Relaxed structures from a DFT study of the Si vacancy at the C core of the Frank partial of vacancy type in SiC (P63mc)

They can include metastable forms and reference structures, such as a clean host or a free molecule. Learned potentials proposed many of the starting structures, and made any amorphous part.

The defect in the dipole's cell (C360Si359), relaxed in r2SCAN with forces of up to 0.22 eV/Å left:
719
Lattice="15.9459 -19.0004 0.0069 16.0182 19.0004 0.1043 0 0 12.3107" pbc="T T T"
Si 21.261 -10.867 0.048
C 15.939 -9.071 0.032
C 14.203 -6.492 0.043
C 10.726 -3.733 0.047
C 21.254 -8.98 0.054
Si 19.474 -8.424 0.051
C 19.484 -6.537 0.069
Si 15.988 -5.929 0.063
Si 21.24 -5.858 0.074
C 16.037 -4.058 0.096
C 21.256 -3.993 0.092
Si 17.8 -3.435 0.104
Si 12.559 -3.349 0.087
C 17.874 -1.562 0.142
Si 16.134 -0.935 0.149
Si 21.36 -0.911 0.147
C 8.974 2.877 0.119
Si 5.397 2.985 0.069
C 14.286 3.408 0.146
C 19.488 3.422 0.148
Si 10.721 3.754 0.141
Si 21.245 3.989 0.142
Si 16.027 4.057 0.141
C 10.688 5.611 0.109
Si 7.108 5.773 0.076
C 21.273 5.849 0.104
C 16.007 5.93 0.116
Si 12.455 6.378 0.111
Si 17.768 6.572 0.111
C 7.126 7.677 0.063
C 12.47 8.256 0.092
C 17.768 8.464 0.088
Si 10.662 8.691 0.084
Si 15.992 9.079 0.088
C 10.667 10.571 0.064
C 12.688 -1.519 0.165
Si 10.976 -0.886 0.203
C 16.114 0.93 0.177
Si 14.377 1.549 0.184
Si 19.536 1.553 0.213
C 10.987 0.903 0.25
C 21.272 0.918 0.297
Si 9.158 1.036 0.332
C 25.257 0.463 1.349
Si 7.975 -5.246 1.446
C 8.008 -3.337 1.374
Si 4.457 -2.276 1.445
C 4.317 -0.439 1.448
C 16.773 -16.746 1.496
C 18.612 -14.18 1.543
C 13.232 -14.038 1.509
Si 15.031 -13.487 1.526
C 15.043 -11.568 1.549
C 9.73 -11.105 1.518
Si 13.288 -10.827 1.539
C 7.947 -8.399 1.498
Si 11.52 -8.16 1.535
C 11.53 -6.278 1.548
C 6.17 -5.683 1.478
C 2.623 -2.93 1.46
Si 24.23 -1.101 1.539
Si 0.77 0.326 1.463
Si 27.184 0.531 1.487
C 6.355 2.587 1.545
Si 2.659 2.892 1.511
Si 20.398 -13.478 1.57
C 20.397 -11.554 1.584
Si 18.605 -10.981 1.571
C 18.598 -9.082 1.584
C 13.27 -8.935 1.553
C 23.927 -8.734 1.603
Si 16.832 -8.452 1.577
Si 22.12 -8.294 1.598
C 16.849 -6.563 1.599
C 22.121 -6.427 1.61
Si 18.614 -5.931 1.611
Si 13.347 -5.84 1.583
Si 23.869 -5.704 1.601
C 18.651 -4.059 1.636
C 13.406 -3.989 1.623
C 23.847 -3.884 1.598
Si 15.188 -3.42 1.638
Si 20.4 -3.4 1.639
Si 9.827 -3.057 1.584
Si 25.501 -2.972 1.594
C 29.11 -2.933 1.572
C 30.878 -0.305 1.557
C 27.363 2.52 1.57
Si 29.186 3.025 1.588
Si 7.987 3.371 1.632
Si 23.875 3.798 1.577
C 8.053 5.277 1.62
C 23.93 5.643 1.589
Si 25.753 5.998 1.604
Si 9.775 6.122 1.641
Si 20.412 6.507 1.641
C 9.803 8.001 1.625
Si 7.983 8.388 1.607
C 15.123 8.423 1.631
C 20.416 8.388 1.62
Si 23.993 8.714 1.607
Si 13.33 8.945 1.628
Si 18.655 9.078 1.623
C 13.322 10.844 1.608
C 18.644 10.976 1.607
Si 11.514 11.304 1.602
Si 22.204 11.408 1.602
Si 16.858 11.632 1.605
C 11.499 13.218 1.591
C 16.84 13.547 1.588
Si 13.221 14.09 1.584
Si 18.636 14.17 1.584
Si 14.972 16.756 1.566
C 15.274 -1.554 1.683
C 20.492 -1.539 1.679
C 9.915 -1.219 1.746
Si 13.545 -0.921 1.7
Si 18.733 -0.934 1.685
C 13.541 0.923 1.726
C 18.691 0.93 1.74
Si 16.953 1.564 1.715
C 11.668 3.317 1.685
C 16.89 3.439 1.683
C 22.089 3.36 1.686
Si 13.402 3.99 1.68
Si 18.638 4.056 1.682
C 13.368 5.841 1.654
C 18.637 5.931 1.653
Si 15.123 6.537 1.651
Si 11.796 1.502 1.761
Si 22.165 1.515 1.875
C 8.657 -0.208 1.99
C 7.436 -0.634 2.67
Si 24.477 1.275 2.834
Si 7.204 -2.575 2.906
Si 3.546 0.3 2.944
C 14.036 -16.691 3.021
Si 15.87 -16.095 3.036
Si 8.851 -7.865 3.035
C 8.841 -5.968 3.007
Si 5.317 -4.953 3.013
C 5.36 -3.013 2.98
C 1.682 -0.32 3.002
C 3.584 2.254 3.032
Si 5.406 2.987 3.027
C 15.91 -14.167 3.063
Si 17.711 -13.545 3.081
Si 12.381 -13.301 3.051
C 17.717 -11.624 3.105
C 12.384 -11.388 3.073
Si 15.943 -10.966 3.094
Si 21.261 -10.865 3.132
Si 10.638 -10.578 3.06
C 15.938 -9.071 3.109
C 21.254 -8.979 3.134
C 10.604 -8.688 3.067
Si 14.183 -8.37 3.098
Si 19.474 -8.423 3.129
Si 24.801 -8.032 3.143
C 14.204 -6.492 3.119
C 19.484 -6.537 3.147
C 24.804 -6.162 3.14
Si 15.988 -5.929 3.139
Si 10.669 -5.592 3.085
Si 26.525 -5.263 3.137
C 10.719 -3.727 3.128
Si 22.994 -3.312 3.136
C 26.495 -3.334 3.131
Si 28.16 -2.331 3.107
C 23.156 -1.416 3.11
C 28.054 -0.27 3.051
Si 29.954 0.356 3.092
C 24.695 3.092 3.096
Si 26.542 3.322 3.118
C 5.359 4.95 3.122
C 26.6 5.244 3.14
Si 7.108 5.775 3.145
Si 23.072 6.325 3.139
C 7.126 7.68 3.148
C 23.075 8.197 3.144
C 10.667 10.572 3.145
C 21.306 10.841 3.143
C 15.976 10.98 3.149
Si 14.177 11.555 3.143
Si 19.541 11.585 3.143
C 14.15 13.495 3.127
C 19.533 13.502 3.125
Si 15.932 14.189 3.122
C 15.902 16.116 3.108
Si 17.729 16.754 3.096
Si 21.24 -5.858 3.152
C 16.037 -4.058 3.17
C 21.256 -3.993 3.17
Si 17.8 -3.435 3.18
Si 12.554 -3.348 3.162
C 17.874 -1.561 3.217
C 12.673 -1.517 3.233
Si 16.134 -0.935 3.22
Si 21.36 -0.911 3.224
C 16.115 0.931 3.249
C 8.98 2.883 3.18
C 14.287 3.408 3.221
C 19.488 3.422 3.226
Si 10.723 3.756 3.211
Si 21.245 3.989 3.22
Si 16.027 4.058 3.218
C 10.689 5.613 3.185
C 21.272 5.849 3.182
C 16.007 5.93 3.194
Si 12.456 6.379 3.189
Si 17.768 6.572 3.188
C 12.47 8.257 3.171
C 17.768 8.464 3.167
Si 10.662 8.692 3.162
Si 21.321 8.952 3.155
Si 15.992 9.079 3.167
Si 10.955 -0.89 3.273
C 10.993 0.899 3.313
Si 14.378 1.55 3.252
Si 19.536 1.553 3.289
C 21.272 0.918 3.375
Si 9.177 1.049 3.424
Si 6.303 0.278 4.214
C 25.257 0.463 4.427
Si 7.982 -5.261 4.536
C 8.019 -3.37 4.477
C 2.637 -2.898 4.534
Si 4.468 -2.3 4.505
C 4.486 -0.349 4.462
Si 0.778 0.327 4.533
C 16.778 -16.747 4.572
C 18.612 -14.186 4.62
C 13.231 -14.038 4.587
Si 15.03 -13.487 4.603
Si 20.394 -13.478 4.647
C 15.042 -11.568 4.627
C 9.73 -11.106 4.596
Si 13.287 -10.827 4.616
C 13.271 -8.936 4.63
C 7.947 -8.399 4.574
Si 11.52 -8.161 4.611
C 11.532 -6.28 4.623
C 6.171 -5.687 4.558
Si 24.229 -1.101 4.617
C 30.882 -0.304 4.639
Si 27.184 0.531 4.565
C 6.338 2.319 4.565
C 27.362 2.52 4.648
Si 2.665 2.887 4.565
Si 14.974 16.757 4.643
C 20.394 -11.555 4.671
Si 18.604 -10.98 4.651
C 18.598 -9.082 4.662
C 23.928 -8.736 4.682
Si 16.832 -8.452 4.655
Si 22.121 -8.294 4.677
C 16.849 -6.563 4.676
C 22.122 -6.427 4.688
Si 18.614 -5.932 4.688
Si 13.349 -5.841 4.658
Si 23.87 -5.704 4.68
C 18.651 -4.059 4.713
C 13.409 -3.99 4.695
C 23.846 -3.884 4.676
Si 15.191 -3.421 4.712
Si 20.4 -3.4 4.716
Si 9.828 -3.041 4.673
Si 25.5 -2.972 4.672
C 29.111 -2.932 4.651
Si 29.185 3.025 4.666
Si 8.021 3.321 4.695
Si 23.874 3.798 4.655
C 8.028 5.23 4.695
C 23.93 5.643 4.666
C 13.369 5.84 4.732
C 18.637 5.931 4.731
Si 25.752 5.998 4.682
Si 9.774 6.105 4.716
Si 15.123 6.537 4.729
Si 20.412 6.507 4.718
C 9.798 7.989 4.702
Si 7.982 8.387 4.685
C 15.123 8.423 4.71
C 20.417 8.389 4.698
Si 23.993 8.714 4.684
Si 13.331 8.945 4.706
Si 18.655 9.078 4.702
C 13.322 10.844 4.686
C 18.644 10.976 4.686
Si 11.514 11.304 4.681
Si 22.204 11.406 4.68
Si 16.862 11.636 4.683
C 11.5 13.219 4.67
C 16.847 13.558 4.665
Si 13.221 14.091 4.662
Si 18.646 14.178 4.659
C 15.277 -1.555 4.753
C 20.492 -1.539 4.755
Si 13.55 -0.922 4.767
Si 18.733 -0.935 4.76
C 13.552 0.921 4.794
C 18.691 0.93 4.816
Si 11.812 1.501 4.829
Si 16.954 1.563 4.789
C 11.67 3.316 4.757
C 16.89 3.439 4.76
C 22.088 3.359 4.764
Si 13.405 3.99 4.756
Si 18.637 4.056 4.76
C 9.95 -1.199 4.853
Si 22.164 1.515 4.954
C 8.764 -0.108 5.102
C 7.323 -0.584 5.534
Si 24.476 1.275 5.912
Si 7.196 -2.528 5.952
Si 3.571 0.317 6.031
C 14.038 -16.69 6.098
Si 15.872 -16.094 6.111
C 15.91 -14.169 6.141
Si 12.381 -13.301 6.129
Si 10.639 -10.58 6.138
C 10.607 -8.691 6.145
Si 8.855 -7.872 6.113
C 8.851 -5.981 6.086
Si 5.323 -4.95 6.09
C 5.36 -2.997 6.056
C 1.725 -0.319 6.064
C 28.056 -0.269 6.129
C 3.585 2.247 6.107
Si 5.394 2.927 6.112
Si 17.709 -13.549 6.156
C 17.715 -11.629 6.182
C 12.384 -11.388 6.151
Si 15.943 -10.968 6.171
Si 21.262 -10.868 6.209
C 15.939 -9.072 6.187
C 21.256 -8.982 6.213
Si 14.184 -8.371 6.176
Si 19.476 -8.426 6.207
Si 24.802 -8.033 6.221
C 14.205 -6.493 6.195
C 19.485 -6.538 6.225
C 24.804 -6.162 6.218
Si 15.989 -5.93 6.216
Si 21.24 -5.858 6.229
Si 10.676 -5.597 6.16
Si 26.526 -5.263 6.215
C 16.038 -4.059 6.247
C 21.255 -3.992 6.247
C 10.734 -3.733 6.199
Si 12.568 -3.351 6.239
Si 22.994 -3.311 6.214
C 26.495 -3.334 6.209
Si 28.161 -2.33 6.185
C 23.155 -1.415 6.188
Si 29.958 0.357 6.169
C 24.694 3.092 6.174
Si 26.541 3.322 6.195
C 5.379 4.888 6.173
C 26.599 5.244 6.218
Si 7.112 5.758 6.222
Si 23.072 6.325 6.216
C 7.126 7.664 6.222
C 23.075 8.197 6.222
C 12.469 8.256 6.248
C 17.768 8.464 6.245
Si 10.66 8.687 6.239
Si 21.321 8.952 6.233
Si 15.992 9.081 6.244
C 10.666 10.568 6.222
C 21.306 10.842 6.222
C 15.978 10.984 6.226
Si 14.179 11.556 6.221
Si 19.542 11.588 6.221
C 14.153 13.497 6.204
C 19.537 13.509 6.203
Si 15.936 14.192 6.201
C 15.911 16.121 6.185
Si 17.738 16.756 6.177
Si 17.801 -3.435 6.257
C 17.875 -1.562 6.293
C 12.712 -1.523 6.312
Si 11.012 -0.886 6.348
Si 16.137 -0.936 6.295
Si 21.358 -0.911 6.302
C 16.119 0.929 6.325
Si 14.384 1.549 6.329
C 8.984 2.869 6.267
C 14.287 3.408 6.299
C 19.487 3.422 6.304
Si 10.733 3.754 6.29
Si 21.245 3.989 6.298
Si 16.028 4.057 6.295
C 10.687 5.608 6.263
C 21.272 5.849 6.26
C 16.007 5.93 6.272
Si 12.457 6.378 6.266
Si 17.768 6.572 6.267
C 11.059 0.907 6.4
Si 19.534 1.552 6.367
C 21.27 0.918 6.452
Si 9.261 1.044 6.492
Si 6.307 0.295 7.433
C 8.034 -3.364 7.531
C 25.256 0.463 7.504
C 16.783 -16.748 7.648
C 6.177 -5.679 7.634
Si 7.991 -5.256 7.601
C 2.643 -2.894 7.615
Si 4.476 -2.301 7.594
C 4.498 -0.345 7.569
Si 0.796 0.329 7.609
Si 27.184 0.531 7.642
C 18.616 -14.192 7.694
C 13.231 -14.038 7.665
Si 15.03 -13.488 7.681
Si 20.403 -13.506 7.717
C 15.042 -11.569 7.704
C 20.401 -11.577 7.738
C 9.73 -11.106 7.673
Si 18.607 -10.989 7.725
Si 13.288 -10.828 7.694
C 18.601 -9.089 7.739
C 13.272 -8.936 7.708
Si 16.833 -8.454 7.732
C 7.948 -8.401 7.652
Si 11.522 -8.162 7.689
C 11.535 -6.282 7.7
Si 13.352 -5.843 7.736
Si 9.85 -3.059 7.739
Si 25.5 -2.971 7.749
C 29.115 -2.93 7.728
Si 24.228 -1.1 7.695
C 30.897 -0.303 7.711
C 6.341 2.309 7.667
C 27.363 2.52 7.726
Si 2.661 2.887 7.651
Si 29.186 3.026 7.743
Si 23.874 3.798 7.733
C 23.93 5.643 7.744
C 11.501 13.218 7.746
C 16.85 13.56 7.744
Si 13.223 14.092 7.74
Si 18.649 14.18 7.739
Si 14.979 16.759 7.721
C 23.928 -8.74 7.758
Si 22.122 -8.294 7.754
C 16.849 -6.565 7.754
C 22.122 -6.427 7.766
Si 18.614 -5.932 7.766
Si 23.87 -5.704 7.757
C 18.65 -4.059 7.791
C 13.415 -3.993 7.774
C 23.846 -3.884 7.754
Si 15.196 -3.422 7.791
Si 20.399 -3.4 7.794
C 15.292 -1.557 7.834
C 20.49 -1.54 7.834
Si 13.571 -0.923 7.849
Si 18.731 -0.935 7.839
Si 8.03 3.318 7.782
C 11.674 3.319 7.84
C 16.889 3.438 7.838
C 22.088 3.359 7.841
Si 13.408 3.992 7.836
Si 18.637 4.056 7.838
C 8.026 5.222 7.775
C 13.369 5.841 7.809
C 18.637 5.931 7.809
Si 25.752 5.998 7.759
Si 9.775 6.102 7.795
Si 15.124 6.538 7.807
Si 20.412 6.507 7.796
C 9.797 7.985 7.78
Si 7.982 8.382 7.762
C 15.123 8.424 7.787
C 20.417 8.389 7.776
Si 23.993 8.712 7.762
Si 13.33 8.945 7.783
Si 18.656 9.079 7.78
C 13.323 10.844 7.763
C 18.646 10.979 7.764
Si 11.514 11.303 7.758
Si 22.206 11.409 7.758
Si 16.863 11.638 7.761
C 10.019 -1.224 7.915
C 13.575 0.921 7.879
C 18.688 0.929 7.895
Si 11.845 1.508 7.913
Si 16.951 1.562 7.87
Si 22.163 1.515 8.031
C 8.82 -0.211 8.104
C 7.487 -0.707 8.449
Si 7.228 -2.55 9.029
Si 24.476 1.275 8.99
C 5.375 -2.981 9.137
C 1.725 -0.317 9.147
Si 3.562 0.328 9.143
C 14.04 -16.69 9.174
Si 15.874 -16.095 9.191
C 15.912 -14.169 9.216
Si 17.71 -13.55 9.236
Si 12.381 -13.301 9.207
C 12.385 -11.389 9.229
Si 15.943 -10.968 9.248
Si 10.639 -10.58 9.215
C 10.608 -8.691 9.222
Si 8.856 -7.872 9.189
C 8.853 -5.982 9.159
Si 10.679 -5.6 9.238
Si 5.33 -4.944 9.17
C 28.058 -0.269 9.203
Si 29.96 0.357 9.243
C 3.582 2.251 9.194
Si 5.382 2.931 9.22
C 17.716 -11.63 9.257
Si 21.262 -10.87 9.281
C 15.94 -9.072 9.265
C 21.256 -8.983 9.286
Si 14.184 -8.371 9.254
Si 19.476 -8.426 9.284
Si 24.802 -8.033 9.297
C 14.204 -6.493 9.275
C 19.485 -6.538 9.302
C 24.804 -6.163 9.294
Si 15.989 -5.93 9.295
Si 21.24 -5.858 9.307
Si 26.526 -5.263 9.291
C 16.038 -4.059 9.328
C 21.255 -3.993 9.325
C 10.74 -3.739 9.277
Si 12.572 -3.354 9.316
Si 17.8 -3.435 9.336
Si 22.993 -3.311 9.291
C 26.496 -3.333 9.285
Si 28.162 -2.33 9.261
C 23.155 -1.415 9.265
C 8.971 2.856 9.348
C 24.694 3.092 9.251
Si 26.542 3.322 9.273
C 5.379 4.886 9.253
C 26.6 5.244 9.295
C 10.684 5.605 9.342
Si 7.112 5.757 9.304
C 21.272 5.849 9.337
C 16.007 5.929 9.349
Si 23.072 6.325 9.294
Si 12.456 6.377 9.344
Si 17.768 6.572 9.344
C 7.126 7.663 9.299
C 23.075 8.198 9.3
C 12.468 8.255 9.325
C 17.768 8.464 9.322
Si 10.66 8.686 9.317
Si 21.321 8.953 9.311
Si 15.992 9.081 9.322
C 10.666 10.567 9.298
C 21.307 10.843 9.299
C 15.978 10.984 9.303
Si 14.179 11.557 9.298
Si 19.544 11.59 9.299
C 14.154 13.498 9.281
C 19.542 13.515 9.281
Si 15.937 14.193 9.28
C 15.912 16.123 9.263
Si 17.739 16.757 9.26
C 17.876 -1.562 9.375
C 12.729 -1.526 9.39
Si 11.036 -0.89 9.426
Si 16.137 -0.936 9.38
Si 21.358 -0.911 9.379
C 16.119 0.929 9.412
Si 14.384 1.548 9.418
Si 19.534 1.552 9.445
C 14.287 3.407 9.38
C 19.487 3.422 9.381
Si 10.731 3.751 9.371
Si 21.245 3.989 9.376
Si 16.028 4.057 9.375
C 11.054 0.905 9.46
C 21.27 0.918 9.53
Si 9.254 1.028 9.557
C 8.042 -3.389 10.6
C 25.258 0.462 10.581
C 16.781 -16.747 10.727
C 13.232 -14.039 10.742
C 7.949 -8.399 10.73
C 6.178 -5.683 10.712
Si 7.993 -5.269 10.679
C 2.642 -2.89 10.695
Si 4.474 -2.294 10.685
C 4.447 -0.33 10.699
Si 0.781 0.329 10.693
Si 27.185 0.531 10.719
C 18.614 -14.187 10.772
Si 15.031 -13.488 10.758
Si 20.395 -13.484 10.796
C 15.043 -11.569 10.782
C 20.395 -11.559 10.806
C 9.731 -11.106 10.751
Si 18.605 -10.982 10.8
Si 13.288 -10.828 10.772
C 18.599 -9.084 10.816
C 13.272 -8.936 10.786
C 23.928 -8.737 10.834
Si 16.832 -8.452 10.81
Si 22.121 -8.295 10.831
Si 11.521 -8.162 10.768
C 16.848 -6.563 10.832
C 22.122 -6.428 10.843
C 11.533 -6.282 10.781
Si 18.614 -5.932 10.844
Si 13.349 -5.842 10.816
Si 23.87 -5.704 10.834
C 23.846 -3.885 10.83
Si 9.848 -3.055 10.81
Si 25.5 -2.972 10.826
C 29.112 -2.931 10.805
Si 24.229 -1.101 10.772
C 30.886 -0.303 10.785
C 6.313 2.344 10.788
C 27.363 2.52 10.802
Si 2.665 2.887 10.752
Si 29.187 3.025 10.82
Si 23.874 3.798 10.81
C 23.93 5.643 10.822
Si 25.752 5.998 10.837
Si 7.981 8.386 10.84
Si 23.994 8.714 10.84
C 13.322 10.844 10.84
C 18.646 10.978 10.84
Si 11.514 11.304 10.834
Si 22.205 11.408 10.835
Si 16.863 11.637 10.839
C 11.5 13.219 10.823
C 16.85 13.56 10.821
Si 13.222 14.092 10.817
Si 18.649 14.182 10.819
Si 14.975 16.758 10.799
C 18.65 -4.059 10.87
C 13.41 -3.991 10.858
Si 15.192 -3.421 10.872
Si 20.4 -3.4 10.872
C 15.283 -1.555 10.919
C 20.491 -1.54 10.912
Si 13.558 -0.923 10.938
Si 18.732 -0.935 10.919
Si 6.136 0.432 10.914
Si 8.027 3.322 10.882
C 11.667 3.315 10.922
C 16.89 3.438 10.917
C 22.088 3.359 10.919
Si 13.403 3.989 10.915
Si 18.637 4.056 10.916
C 8.024 5.226 10.854
C 13.368 5.839 10.887
C 18.637 5.931 10.886
Si 9.773 6.104 10.876
Si 15.123 6.537 10.884
Si 20.412 6.507 10.874
C 9.797 7.987 10.858
C 15.123 8.422 10.863
C 20.417 8.389 10.853
Si 13.33 8.945 10.86
Si 18.656 9.079 10.857
C 10.01 -1.214 10.969
C 13.55 0.92 10.965
C 18.69 0.929 10.975
Si 11.808 1.501 11.004
Si 16.953 1.563 10.951
C 8.821 -0.163 11.122
Si 22.164 1.515 11.108
C 7.463 -0.7 11.346
Si 7.205 -2.541 12.054
Si 24.477 1.275 12.067
C 8.846 -5.976 12.244
Si 5.324 -4.943 12.244
C 5.368 -2.992 12.207
C 1.68 -0.318 12.225
C 14.037 -16.691 12.251
Si 15.872 -16.095 12.27
C 15.912 -14.168 12.295
Si 17.712 -13.546 12.315
Si 12.382 -13.301 12.284
C 17.718 -11.625 12.335
C 12.385 -11.388 12.306
Si 15.944 -10.967 12.326
Si 10.639 -10.579 12.293
C 10.606 -8.69 12.301
Si 14.183 -8.37 12.332
Si 8.853 -7.869 12.27
Si 10.673 -5.597 12.317
Si 28.16 -2.331 12.339
C 23.156 -1.416 12.343
C 28.056 -0.27 12.281
Si 3.533 0.31 12.289
Si 29.956 0.357 12.322
C 3.582 2.257 12.289
C 24.695 3.092 12.329
C 5.357 4.945 12.317
C 15.903 16.117 12.34
Si 17.731 16.755 12.346
Si 24.801 -8.032 12.375
C 24.804 -6.162 12.372
Si 26.525 -5.263 12.369
Si 22.994 -3.312 12.369
C 26.495 -3.334 12.363
Si 26.542 3.322 12.35
C 26.6 5.244 12.373
Si 23.072 6.325 12.372
C 23.075 8.198 12.377
Si 21.321 8.952 12.388
C 21.307 10.841 12.376
C 15.976 10.981 12.379
Si 14.177 11.555 12.376
Si 19.543 11.589 12.376
C 14.15 13.495 12.358
C 19.538 13.509 12.358
Si 15.933 14.19 12.358
